Relaxed structures from a DFT study of the bcc W(110) / 15.1 O atoms per nm² / fcc Cu(111) junction

They can include metastable forms and reference structures, such as a clean host or a free molecule. Learned potentials proposed many of the starting structures, and made any amorphous part.

The stack (Cu90O15W69), relaxed in r2SCAN under constraints:
174
Lattice="8.8611 0 0 -2.2153 11.2348 0 0 0 34" pbc="T T F"
W 2.215 0 6.5
W 6.646 0 6.5
W 0 1.605 6.5
W 4.431 1.605 6.5
W 2.215 3.21 6.5
W 6.646 3.21 6.5
W 0 4.815 6.5
W 4.431 4.815 6.5
W 2.215 6.42 6.5
W 6.646 6.42 6.5
W 0 8.025 6.5
W 4.431 8.025 6.5
W 2.215 9.63 6.5
W 6.646 9.63 6.5
W 0 0 8.741
W 4.431 0 8.741
W 2.215 1.605 8.741
W 6.646 1.605 8.741
W 0 3.21 8.741
W 4.431 3.21 8.741
W 2.215 4.815 8.741
W 6.646 4.815 8.741
W 0 6.42 8.741
W 4.431 6.42 8.741
W 2.215 8.025 8.741
W 6.646 8.025 8.741
W 0 9.63 8.741
W 4.431 9.63 8.741
W 0 1.599 11.007
W 4.439 1.597 10.971
W 2.212 3.202 10.976
W 6.637 3.2 10.967
W -0.009 4.799 10.984
W 4.424 4.809 10.966
W 2.208 6.415 10.971
W 6.638 6.415 10.971
W -0.003 8.024 10.973
W 4.422 8.029 10.977
W 2.211 9.628 10.982
W 6.641 9.638 11.001
W -0.008 11.231 10.991
W 4.437 11.23 10.99
W 2.259 1.599 13.213
W 6.62 1.596 13.238
W -0.065 3.235 13.238
W 4.398 3.198 13.221
W 2.17 4.801 13.21
W 6.611 4.806 13.204
W -0.036 6.437 13.205
W 4.389 6.402 13.203
W 2.178 8.032 13.231
W 6.606 8.021 13.207
W 4.407 9.638 13.241
W 2.18 11.231 13.248
W 8.832 0.023 13.337
W -0.039 9.636 13.253
O 0.979 1.472 14.837
W 4.312 4.749 15.414
W -0.157 4.846 15.434
W 2.081 6.375 15.422
W 6.496 6.403 15.415
W -0.129 7.992 15.449
W 4.28 7.967 15.429
W 6.576 0.018 15.479
W 4.256 1.597 15.462
W 6.584 3.093 15.473
W 1.981 3.268 15.487
W 6.489 9.524 15.497
W 2.12 9.662 15.48
W -0.21 11.068 15.557
O 7.209 1.642 16.624
O 4.961 0.067 16.749
O 2.641 1.632 16.694
O 4.952 3.202 16.708
O 2.758 4.797 16.686
O 7.128 4.841 16.686
O 0.531 6.424 16.714
O 4.925 6.367 16.683
O 7.17 7.883 16.745
O 2.722 7.952 16.695
O 4.906 9.496 16.743
O 0.524 3.545 16.785
O 0.575 9.53 16.76
O -1.667 10.785 16.885
Cu 7.161 2.398 18.679
Cu 0.513 3.708 18.734
Cu 4.941 3.662 18.733
Cu 2.735 4.961 18.734
Cu 7.141 4.967 18.718
Cu 0.514 6.281 18.74
Cu 4.933 6.263 18.725
Cu 2.728 7.553 18.745
Cu 2.723 2.41 18.768
Cu 7.155 7.552 18.754
Cu 0.522 8.82 18.8
Cu 4.933 8.815 18.782
Cu -1.702 10.062 18.807
Cu 7.14 0.003 18.941
Cu 0.495 1.238 18.852
Cu 4.937 1.186 18.861
Cu 2.72 10.021 18.922
Cu 2.724 0.006 18.965
Cu 7.918 3.748 20.75
Cu 1.283 2.518 20.815
Cu 5.727 2.509 20.798
Cu 3.494 3.75 20.774
Cu 1.268 5 20.762
Cu 5.698 4.994 20.751
Cu -0.949 6.241 20.758
Cu 3.482 6.239 20.76
Cu 1.273 7.49 20.787
Cu 5.704 7.483 20.777
Cu -0.944 8.742 20.809
Cu 3.503 8.72 20.841
Cu 1.255 0.009 20.9
Cu 5.704 0.004 20.923
Cu 3.499 1.272 20.888
Cu 7.922 1.276 20.866
Cu 1.27 9.975 20.908
Cu 5.719 9.972 20.869
Cu 4.242 0.001 22.928
Cu 8.668 0.002 22.917
Cu 2.031 1.26 22.909
Cu 6.466 1.264 22.911
Cu -0.175 2.513 22.887
Cu 4.262 2.514 22.89
Cu 2.045 3.755 22.872
Cu 6.476 3.756 22.863
Cu -0.175 4.995 22.859
Cu 4.258 4.995 22.861
Cu 2.041 6.236 22.865
Cu 6.472 6.235 22.862
Cu -0.178 7.48 22.871
Cu 4.258 7.473 22.878
Cu 2.039 8.72 22.903
Cu 6.468 8.72 22.894
Cu -0.191 9.976 22.916
Cu 4.251 9.972 22.915
Cu 0.583 1.243 24.948
Cu 5.014 1.243 24.948
Cu 2.799 2.491 24.948
Cu 7.229 2.491 24.948
Cu 0.583 3.74 24.948
Cu 5.014 3.74 24.948
Cu 2.799 4.988 24.948
Cu 7.229 4.988 24.948
Cu 0.583 6.236 24.948
Cu 5.014 6.236 24.948
Cu 2.799 7.485 24.948
Cu 7.229 7.485 24.948
Cu 0.583 8.733 24.948
Cu 5.014 8.733 24.948
Cu -1.632 9.981 24.948
Cu 2.799 9.981 24.948
Cu 0.583 11.23 24.948
Cu 5.014 11.23 24.948
Cu 3.565 1.243 27.013
Cu 7.996 1.243 27.013
Cu 1.35 2.491 27.013
Cu 5.781 2.491 27.013
Cu 3.565 3.74 27.013
Cu 7.996 3.74 27.013
Cu 1.35 4.988 27.013
Cu 5.781 4.988 27.013
Cu -0.865 6.236 27.013
Cu 3.565 6.236 27.013
Cu 1.35 7.485 27.013
Cu 5.781 7.485 27.013
Cu -0.865 8.733 27.013
Cu 3.565 8.733 27.013
Cu 1.35 9.981 27.013
Cu 5.781 9.981 27.013
Cu -0.865 11.23 27.013
Cu 3.565 11.23 27.013

The stack (Cu90O15W69), relaxed in r2SCAN under constraints:
174
Lattice="8.8611 0 0 -2.2153 11.2348 0 0 0 34" pbc="T T F"
W 2.215 0 6.5
W 6.646 0 6.5
W 0 1.605 6.5
W 4.431 1.605 6.5
W 2.215 3.21 6.5
W 6.646 3.21 6.5
W 0 4.815 6.5
W 4.431 4.815 6.5
W 2.215 6.42 6.5
W 6.646 6.42 6.5
W 0 8.025 6.5
W 4.431 8.025 6.5
W 2.215 9.63 6.5
W 6.646 9.63 6.5
W 0 0 8.741
W 4.431 0 8.741
W 2.215 1.605 8.741
W 6.646 1.605 8.741
W 0 3.21 8.741
W 4.431 3.21 8.741
W 2.215 4.815 8.741
W 6.646 4.815 8.741
W 0 6.42 8.741
W 4.431 6.42 8.741
W 2.215 8.025 8.741
W 6.646 8.025 8.741
W 0 9.63 8.741
W 4.431 9.63 8.741
W 2.211 0 10.969
W 6.636 0.004 10.976
W -0.006 1.616 10.995
W 4.424 1.605 10.976
W 2.21 3.21 10.986
W 6.647 3.21 10.983
W -0.001 4.813 11.008
W 4.441 4.812 10.971
W 2.211 6.415 10.982
W 6.642 6.414 10.976
W -0.007 8.009 10.991
W 4.425 8.021 10.971
W 2.208 9.625 10.972
W 6.637 9.624 10.972
W 4.39 0.007 13.221
W 2.173 1.615 13.237
W 6.617 1.613 13.226
W 4.395 3.211 13.241
W 2.265 4.815 13.21
W 6.618 4.811 13.24
W 4.398 6.413 13.234
W 2.171 8.013 13.225
W 6.614 8.014 13.216
W -0.038 9.644 13.206
W 4.388 9.612 13.208
W 6.605 11.23 13.199
W -0.04 3.222 13.308
W -0.055 6.431 13.273
O 0.968 4.759 14.818
W 4.316 7.969 15.436
W 2.078 9.608 15.427
W 6.495 9.636 15.418
W -0.132 11.223 15.437
W 4.277 11.2 15.419
W -0.159 1.519 15.469
W 4.324 1.642 15.453
W 1.997 3.079 15.531
W 6.579 3.257 15.478
W 4.252 4.807 15.468
W 6.583 6.324 15.485
W 1.987 6.509 15.515
W -0.159 8.079 15.455
O 7.207 4.817 16.6
O 2.773 1.541 16.729
O 7.125 1.5 16.719
O 4.958 3.219 16.742
O 2.632 4.813 16.685
O 4.953 6.41 16.731
O 2.764 8.048 16.711
O 7.125 8.09 16.705
O 4.925 9.621 16.685
O 0.529 9.683 16.721
O -1.695 11.14 16.73
O 2.719 11.204 16.686
O 0.536 2.792 16.84
O 0.528 6.794 16.821
Cu 7.146 8.432 18.742
Cu 0.517 9.739 18.747
Cu 4.934 9.722 18.73
Cu -1.706 11.011 18.749
Cu 2.726 11.03 18.734
Cu 2.74 1.079 18.772
Cu 7.147 1.072 18.751
Cu 0.514 2.322 18.782
Cu 4.941 2.338 18.812
Cu 7.154 5.939 18.841
Cu 0.516 7.185 18.768
Cu 4.942 7.159 18.782
Cu 2.738 8.434 18.758
Cu 2.72 3.546 18.92
Cu 7.151 3.542 18.888
Cu 0.493 4.749 18.9
Cu 4.934 4.743 18.946
Cu 2.721 5.945 18.884
Cu 1.274 1.004 20.792
Cu 5.707 1.002 20.794
Cu 7.932 2.239 20.836
Cu -0.932 7.262 20.815
Cu 3.498 7.262 20.834
Cu 1.273 8.501 20.784
Cu 5.704 8.504 20.78
Cu -0.946 9.745 20.77
Cu 3.483 9.749 20.767
Cu 1.27 10.992 20.777
Cu 5.699 10.992 20.767
Cu 3.497 2.243 20.858
Cu 1.265 3.494 20.892
Cu 5.712 3.491 20.905
Cu 3.487 4.758 20.928
Cu 7.918 4.757 20.902
Cu 1.27 6.016 20.876
Cu 5.717 6.02 20.884
Cu -0.174 0.992 22.889
Cu 4.258 0.991 22.892
Cu 2.036 2.24 22.91
Cu 6.471 2.236 22.909
Cu -0.188 3.493 22.923
Cu 4.247 3.491 22.93
Cu 2.024 4.752 22.93
Cu 6.461 4.754 22.93
Cu -0.184 6.011 22.918
Cu 4.252 6.013 22.924
Cu 2.041 7.26 22.901
Cu 6.474 7.265 22.899
Cu -0.172 8.505 22.883
Cu 4.259 8.507 22.883
Cu 2.042 9.744 22.873
Cu 6.473 9.747 22.872
Cu -0.174 10.987 22.875
Cu 4.258 10.986 22.874
Cu 2.799 1.002 24.96
Cu 7.23 1.002 24.96
Cu 0.584 2.25 24.96
Cu 5.015 2.25 24.96
Cu 2.799 3.498 24.96
Cu 7.23 3.498 24.96
Cu 0.584 4.747 24.96
Cu 5.015 4.747 24.96
Cu 2.799 5.995 24.96
Cu 7.23 5.995 24.96
Cu 0.584 7.243 24.96
Cu 5.015 7.243 24.96
Cu -1.631 8.492 24.96
Cu 2.799 8.492 24.96
Cu 0.584 9.74 24.96
Cu 5.015 9.74 24.96
Cu -1.631 10.988 24.96
Cu 2.799 10.988 24.96
Cu 1.351 1.002 27.025
Cu 5.781 1.002 27.025
Cu 3.566 2.25 27.025
Cu 7.997 2.25 27.025
Cu 1.351 3.498 27.025
Cu 5.781 3.498 27.025
Cu -0.864 4.747 27.025
Cu 3.566 4.747 27.025
Cu 1.351 5.995 27.025
Cu 5.781 5.995 27.025
Cu -0.864 7.243 27.025
Cu 3.566 7.243 27.025
Cu 1.351 8.492 27.025
Cu 5.781 8.492 27.025
Cu -0.864 9.74 27.025
Cu 3.566 9.74 27.025
Cu 1.351 10.988 27.025
Cu 5.781 10.988 27.025

The stack (Cu90O15W69), relaxed in r2SCAN under constraints:
174
Lattice="8.8611 0 0 -2.2153 11.2348 0 0 0 34" pbc="T T F"
W 2.215 0 6.5
W 6.646 0 6.5
W 0 1.605 6.5
W 4.431 1.605 6.5
W 2.215 3.21 6.5
W 6.646 3.21 6.5
W 0 4.815 6.5
W 4.431 4.815 6.5
W 2.215 6.42 6.5
W 6.646 6.42 6.5
W 0 8.025 6.5
W 4.431 8.025 6.5
W 2.215 9.63 6.5
W 6.646 9.63 6.5
W 0 0 8.741
W 4.431 0 8.741
W 2.215 1.605 8.741
W 6.646 1.605 8.741
W 0 3.21 8.741
W 4.431 3.21 8.741
W 2.215 4.815 8.741
W 6.646 4.815 8.741
W 0 6.42 8.741
W 4.431 6.42 8.741
W 2.215 8.025 8.741
W 6.646 8.025 8.741
W 0 9.63 8.741
W 4.431 9.63 8.741
W 2.223 0.005 10.971
W 6.653 0.005 10.971
W 0.008 1.621 10.984
W 4.437 1.611 10.967
W 2.224 3.22 10.967
W 6.649 3.218 10.976
W 0 4.822 11.007
W 4.422 4.823 10.971
W 2.209 6.426 10.99
W 6.653 6.424 10.991
W 0.004 8.017 11.002
W 4.435 8.027 10.983
W 2.224 9.626 10.978
W 6.649 9.631 10.973
W 4.472 0.018 13.203
W 2.25 1.614 13.203
W 6.691 1.619 13.21
W 0.065 3.185 13.238
W 4.462 3.222 13.221
W 2.24 4.824 13.238
W 6.601 4.821 13.213
W 4.465 6.424 13.249
W 2.237 8.017 13.242
W 0.039 9.634 13.208
W 4.467 9.623 13.232
W -2.18 11.218 13.205
W 0.028 6.397 13.339
W 6.684 8.019 13.255
O 7.881 4.952 14.837
W 2.363 0.018 15.416
W 6.779 0.046 15.423
W 0.156 1.574 15.434
W 4.548 1.671 15.413
W 2.364 9.69 15.43
W 6.879 3.153 15.486
W 2.274 3.331 15.475
W 4.604 4.822 15.461
W 2.283 6.407 15.478
W 4.524 7.995 15.482
W 0.154 8.132 15.499
W 6.773 9.665 15.451
W 6.852 6.589 15.559
O 1.648 4.778 16.623
O 3.934 0.055 16.685
O 1.731 1.581 16.687
O 6.102 1.625 16.687
O 3.907 3.217 16.708
O 6.218 4.788 16.693
O 3.898 6.35 16.745
O 1.738 8.16 16.744
O 3.922 9.705 16.697
O -0.527 9.776 16.748
O 6.113 11.234 16.716
O -0.525 2.876 16.784
O 6.068 8.128 16.761
O -0.553 6.875 16.889
Cu 8.349 0.146 18.741
Cu 3.928 0.164 18.726
Cu 1.722 1.462 18.72
Cu 6.129 1.466 18.734
Cu -0.504 2.719 18.735
Cu 3.924 2.769 18.733
Cu 1.695 4.035 18.684
Cu 3.919 10.109 18.747
Cu 6.136 4.015 18.769
Cu -0.542 7.6 18.811
Cu 1.703 8.846 18.786
Cu 6.115 8.844 18.813
Cu -0.514 10.11 18.756
Cu -0.518 5.19 18.861
Cu 3.901 5.243 18.868
Cu 3.898 7.645 18.942
Cu 1.684 6.43 18.954
Cu 6.101 6.418 18.975
Cu 2.463 0.186 20.758
Cu 6.89 0.192 20.762
Cu 0.253 1.427 20.76
Cu 4.675 1.436 20.755
Cu 2.467 2.682 20.754
Cu 6.906 2.677 20.775
Cu 0.27 3.909 20.801
Cu 4.694 3.921 20.819
Cu 0.244 8.921 20.808
Cu -1.963 10.179 20.793
Cu 2.462 10.176 20.779
Cu 2.461 5.154 20.873
Cu 6.904 5.155 20.89
Cu 0.226 6.425 20.902
Cu 4.667 6.422 20.937
Cu 2.448 7.69 20.911
Cu 6.905 7.692 20.889
Cu 4.687 8.945 20.857
Cu 1.02 0.186 22.868
Cu 5.447 0.184 22.862
Cu 3.233 1.425 22.859
Cu 7.665 1.425 22.865
Cu 1.022 2.666 22.869
Cu 5.451 2.664 22.873
Cu 3.23 3.907 22.889
Cu 7.666 3.907 22.895
Cu 1.004 5.16 22.908
Cu 5.439 5.157 22.921
Cu -1.217 6.42 22.928
Cu 3.21 6.417 22.931
Cu 0.996 7.68 22.921
Cu 5.438 7.682 22.924
Cu -1.201 8.936 22.901
Cu 3.226 8.935 22.906
Cu 1.015 10.175 22.87
Cu 5.449 10.183 22.885
Cu 3.989 0.175 24.952
Cu 8.42 0.175 24.952
Cu 1.774 1.423 24.952
Cu 6.204 1.423 24.952
Cu -0.441 2.671 24.952
Cu 3.989 2.671 24.952
Cu 1.774 3.92 24.952
Cu 6.204 3.92 24.952
Cu -0.441 5.168 24.952
Cu 3.989 5.168 24.952
Cu 1.774 6.416 24.952
Cu 6.204 6.416 24.952
Cu -0.441 7.665 24.952
Cu 3.989 7.665 24.952
Cu 1.774 8.913 24.952
Cu 6.204 8.913 24.952
Cu -0.441 10.161 24.952
Cu 3.989 10.161 24.952
Cu 2.541 0.175 27.017
Cu 6.971 0.175 27.017
Cu 0.325 1.423 27.017
Cu 4.756 1.423 27.017
Cu 2.541 2.671 27.017
Cu 6.971 2.671 27.017
Cu 0.325 3.92 27.017
Cu 4.756 3.92 27.017
Cu 2.541 5.168 27.017
Cu 6.971 5.168 27.017
Cu 0.325 6.416 27.017
Cu 4.756 6.416 27.017
Cu 2.541 7.665 27.017
Cu 6.971 7.665 27.017
Cu 0.325 8.913 27.017
Cu 4.756 8.913 27.017
Cu -1.89 10.161 27.017
Cu 2.541 10.161 27.017

The stack (Cu89O15W69), relaxed in r2SCAN under constraints:
173
Lattice="8.8611 0 0 -2.2153 11.2348 0 0 0 34" pbc="T T F"
W 2.215 0 6.5
W 6.646 0 6.5
W 0 1.605 6.5
W 4.431 1.605 6.5
W 2.215 3.21 6.5
W 6.646 3.21 6.5
W 0 4.815 6.5
W 4.431 4.815 6.5
W 2.215 6.42 6.5
W 6.646 6.42 6.5
W 0 8.025 6.5
W 4.431 8.025 6.5
W 2.215 9.63 6.5
W 6.646 9.63 6.5
W 0 0 8.741
W 4.431 0 8.741
W 2.215 1.605 8.741
W 6.646 1.605 8.741
W 0 3.21 8.741
W 4.431 3.21 8.741
W 2.215 4.815 8.741
W 6.646 4.815 8.741
W 0 6.42 8.741
W 4.431 6.42 8.741
W 2.215 8.025 8.741
W 6.646 8.025 8.741
W 0 9.63 8.741
W 4.431 9.63 8.741
W 2.214 0.006 10.974
W 6.635 0.01 10.964
W -0.002 1.61 11.006
W 4.439 1.613 10.972
W 2.206 3.211 10.994
W 6.654 3.214 10.993
W -0.003 4.802 11.005
W 4.426 4.814 10.983
W 2.211 6.414 10.978
W 6.639 6.414 10.975
W -0.005 8.024 10.965
W 4.42 8.026 10.973
W 2.207 9.633 10.965
W 6.639 9.642 10.983
W 4.397 0.011 13.219
W 2.257 1.615 13.215
W 6.621 1.61 13.237
W 6.625 4.797 13.244
W -0.035 6.427 13.219
W 4.392 6.401 13.226
W 2.174 8.033 13.211
W 6.61 8.011 13.191
W -0.041 9.647 13.207
W 4.391 9.633 13.197
W 6.579 11.207 13.224
W -0.027 3.182 13.35
W 4.393 3.213 13.254
W 2.179 4.811 13.259
O 0.989 1.748 14.85
W 6.504 6.47 15.429
W 4.282 8.036 15.404
W -0.129 8.059 15.42
W 6.49 9.602 15.416
W 2.1 9.693 15.405
W 6.587 0.109 15.458
W 4.254 1.611 15.467
W 6.565 3.189 15.484
W 4.331 4.781 15.496
W -0.151 4.905 15.509
W 2.083 6.445 15.45
W -0.232 11.182 15.479
W 2.017 3.378 15.583
O 7.213 1.559 16.62
O 4.957 0.003 16.696
O 2.641 1.576 16.719
O 7.123 4.933 16.747
O 4.938 6.49 16.696
O 0.532 6.568 16.742
O 7.165 8.023 16.704
O 2.724 8.081 16.676
O 4.919 9.6 16.671
O 0.541 9.654 16.673
O 4.956 3.123 16.784
O 2.795 4.924 16.793
O -1.693 10.902 16.768
O 0.562 3.64 16.924
Cu 7.15 0.868 18.63
Cu 2.706 0.974 18.697
Cu 0.462 2.059 18.732
Cu 0.516 6.949 18.74
Cu 4.923 6.942 18.721
Cu 2.712 8.224 18.7
Cu 7.148 8.223 18.719
Cu 4.913 9.527 18.691
Cu 0.51 9.554 18.71
Cu -1.71 10.806 18.708
Cu 2.706 10.85 18.7
Cu 4.937 2.111 18.775
Cu 0.5 4.456 18.782
Cu 2.729 5.591 18.754
Cu 7.145 5.696 18.769
Cu 7.131 3.278 18.901
Cu 4.938 4.492 18.886
Cu 1.281 0.781 20.733
Cu 5.715 0.787 20.731
Cu 3.468 7.001 20.728
Cu 1.254 8.28 20.729
Cu 5.679 8.272 20.721
Cu -0.962 9.519 20.728
Cu 3.46 9.518 20.709
Cu 1.257 10.797 20.712
Cu 5.686 10.767 20.708
Cu 3.489 2.044 20.772
Cu 7.943 2.005 20.797
Cu 1.308 3.26 20.764
Cu 3.473 4.507 20.822
Cu 7.95 4.531 20.83
Cu 1.277 5.758 20.766
Cu 5.708 5.783 20.804
Cu -0.947 7.024 20.757
Cu 5.695 3.27 20.865
Cu 4.254 0.768 22.823
Cu 8.684 0.758 22.829
Cu 2.031 2.014 22.829
Cu 6.472 2.009 22.847
Cu -0.179 3.265 22.849
Cu 2.022 4.522 22.845
Cu -0.18 5.785 22.848
Cu 4.244 5.78 22.844
Cu 2.029 7.027 22.82
Cu 6.461 7.031 22.829
Cu -0.185 8.273 22.821
Cu 4.239 8.267 22.806
Cu 2.028 9.52 22.807
Cu 6.456 9.513 22.811
Cu -0.182 10.758 22.815
Cu 4.246 10.755 22.807
Cu 4.238 3.269 22.862
Cu 6.468 4.529 22.859
Cu 2.793 0.771 24.889
Cu 7.223 0.771 24.889
Cu 0.578 2.019 24.889
Cu 5.008 2.019 24.889
Cu 2.793 3.267 24.889
Cu 7.223 3.267 24.889
Cu 0.578 4.516 24.889
Cu 5.008 4.516 24.889
Cu 2.793 5.764 24.889
Cu 7.223 5.764 24.889
Cu 0.578 7.012 24.889
Cu 5.008 7.012 24.889
Cu 2.793 8.261 24.889
Cu 7.223 8.261 24.889
Cu 0.578 9.509 24.889
Cu 5.008 9.509 24.889
Cu -1.638 10.757 24.889
Cu 2.793 10.757 24.889
Cu 1.344 0.771 26.954
Cu 5.775 0.771 26.954
Cu 3.56 2.019 26.954
Cu 7.99 2.019 26.954
Cu 1.344 3.267 26.954
Cu 5.775 3.267 26.954
Cu -0.871 4.516 26.954
Cu 3.56 4.516 26.954
Cu 1.344 5.764 26.954
Cu 5.775 5.764 26.954
Cu -0.871 7.012 26.954
Cu 3.56 7.012 26.954
Cu 1.344 8.261 26.954
Cu 5.775 8.261 26.954
Cu -0.871 9.509 26.954
Cu 3.56 9.509 26.954
Cu 1.344 10.757 26.954
Cu 5.775 10.757 26.954

The stack (Cu88O15W69), relaxed in r2SCAN under constraints:
172
Lattice="8.8611 0 0 -2.2153 11.2348 0 0 0 34" pbc="T T F"
W 2.215 0 6.5
W 6.646 0 6.5
W 0 1.605 6.5
W 4.431 1.605 6.5
W 2.215 3.21 6.5
W 6.646 3.21 6.5
W 0 4.815 6.5
W 4.431 4.815 6.5
W 2.215 6.42 6.5
W 6.646 6.42 6.5
W 0 8.025 6.5
W 4.431 8.025 6.5
W 2.215 9.63 6.5
W 6.646 9.63 6.5
W 0 0 8.741
W 4.431 0 8.741
W 2.215 1.605 8.741
W 6.646 1.605 8.741
W 0 3.21 8.741
W 4.431 3.21 8.741
W 2.215 4.815 8.741
W 6.646 4.815 8.741
W 0 6.42 8.741
W 4.431 6.42 8.741
W 2.215 8.025 8.741
W 6.646 8.025 8.741
W 0 9.63 8.741
W 4.431 9.63 8.741
W 2.221 0.007 10.978
W 6.65 0.006 10.98
W 0.002 1.617 11.007
W 4.434 1.605 10.985
W 2.207 3.204 10.995
W 6.655 3.206 10.994
W 0.002 4.809 11.005
W 4.422 4.806 10.971
W 2.226 6.411 10.961
W 6.647 6.413 10.971
W 0.007 8.014 10.981
W 4.438 8.023 10.964
W 2.225 9.631 10.973
W 6.651 9.632 10.966
W 4.467 0.02 13.233
W 2.24 4.809 13.232
W 6.605 4.802 13.21
W 0.067 6.45 13.215
W 4.464 6.409 13.21
W 2.255 8.024 13.195
W 6.686 8.009 13.202
W 0.037 9.648 13.193
W 4.47 9.623 13.212
W -2.18 11.231 13.225
W 2.236 1.621 13.251
W 6.68 1.607 13.265
W 4.468 3.203 13.256
W 0.025 3.238 13.358
O 7.872 4.654 14.844
W 2.278 6.318 15.442
W 0.156 8.048 15.406
W 4.544 7.956 15.398
W 2.362 9.623 15.41
W 6.775 9.592 15.415
W 0.144 11.188 15.443
W 0.158 1.518 15.524
W 4.525 1.636 15.52
W 2.298 3.233 15.486
W 4.605 4.81 15.453
W 6.879 6.464 15.463
W 4.562 11.212 15.458
W 6.842 3.032 15.587
O 1.645 4.86 16.607
O 6.222 4.833 16.7
O 3.908 6.404 16.688
O -0.519 6.738 16.747
O 1.726 8.046 16.664
O 6.107 7.986 16.659
O -0.52 9.62 16.7
O 3.924 9.56 16.675
O 6.114 11.078 16.745
O 1.705 11.165 16.727
O 1.741 1.501 16.781
O 6.059 1.491 16.815
O 3.911 3.326 16.783
O 8.291 2.788 16.946
Cu -0.434 4.261 18.647
Cu 1.76 5.436 18.595
Cu 1.719 0.624 18.74
Cu 6.094 0.788 18.739
Cu 3.971 4.041 18.69
Cu 6.175 5.363 18.662
Cu 3.962 6.682 18.682
Cu -0.477 6.759 18.678
Cu 1.745 8.041 18.676
Cu 6.144 8.02 18.683
Cu -0.491 9.35 18.702
Cu 3.931 9.36 18.684
Cu 6.124 10.625 18.718
Cu 1.728 10.68 18.71
Cu 8.336 1.869 18.783
Cu 1.735 3.01 18.819
Cu 0.293 0.562 20.742
Cu 2.568 1.792 20.745
Cu 4.772 3.006 20.719
Cu 2.551 4.292 20.718
Cu 6.959 4.257 20.69
Cu 0.303 5.53 20.668
Cu 4.736 5.488 20.676
Cu 2.488 6.779 20.674
Cu 6.915 6.754 20.672
Cu 0.264 8.035 20.693
Cu 4.686 8.029 20.679
Cu 2.476 9.295 20.691
Cu 6.901 9.281 20.696
Cu 0.281 10.545 20.721
Cu 4.688 10.562 20.701
Cu 4.721 0.553 20.751
Cu 6.94 1.801 20.784
Cu 0.302 3.052 20.777
Cu 3.265 0.532 22.798
Cu 7.703 0.528 22.803
Cu 1.062 1.788 22.802
Cu 5.481 1.784 22.803
Cu 3.278 3.045 22.79
Cu 7.704 3.044 22.802
Cu 1.067 4.301 22.785
Cu 5.495 4.29 22.775
Cu 3.275 5.547 22.772
Cu 7.705 5.538 22.767
Cu 1.048 6.782 22.764
Cu 5.477 6.781 22.76
Cu -1.176 8.022 22.765
Cu 3.257 8.029 22.764
Cu 1.042 9.271 22.777
Cu 5.469 9.274 22.766
Cu -1.171 10.516 22.783
Cu 3.264 10.513 22.791
Cu 1.815 0.533 24.839
Cu 6.245 0.533 24.839
Cu 4.03 1.782 24.839
Cu 8.46 1.782 24.839
Cu 1.815 3.03 24.839
Cu 6.245 3.03 24.839
Cu -0.401 4.278 24.839
Cu 4.03 4.278 24.839
Cu 1.815 5.527 24.839
Cu 6.245 5.527 24.839
Cu -0.401 6.775 24.839
Cu 4.03 6.775 24.839
Cu 1.815 8.023 24.839
Cu 6.245 8.023 24.839
Cu -0.401 9.272 24.839
Cu 4.03 9.272 24.839
Cu 1.815 10.52 24.839
Cu 6.245 10.52 24.839
Cu 0.366 0.533 26.904
Cu 4.797 0.533 26.904
Cu 2.581 1.782 26.904
Cu 7.012 1.782 26.904
Cu 0.366 3.03 26.904
Cu 4.797 3.03 26.904
Cu 2.581 4.278 26.904
Cu 7.012 4.278 26.904
Cu 0.366 5.527 26.904
Cu 4.797 5.527 26.904
Cu 2.581 6.775 26.904
Cu 7.012 6.775 26.904
Cu 0.366 8.023 26.904
Cu 4.797 8.023 26.904
Cu 2.581 9.272 26.904
Cu 7.012 9.272 26.904
Cu 0.366 10.52 26.904
Cu 4.797 10.52 26.904
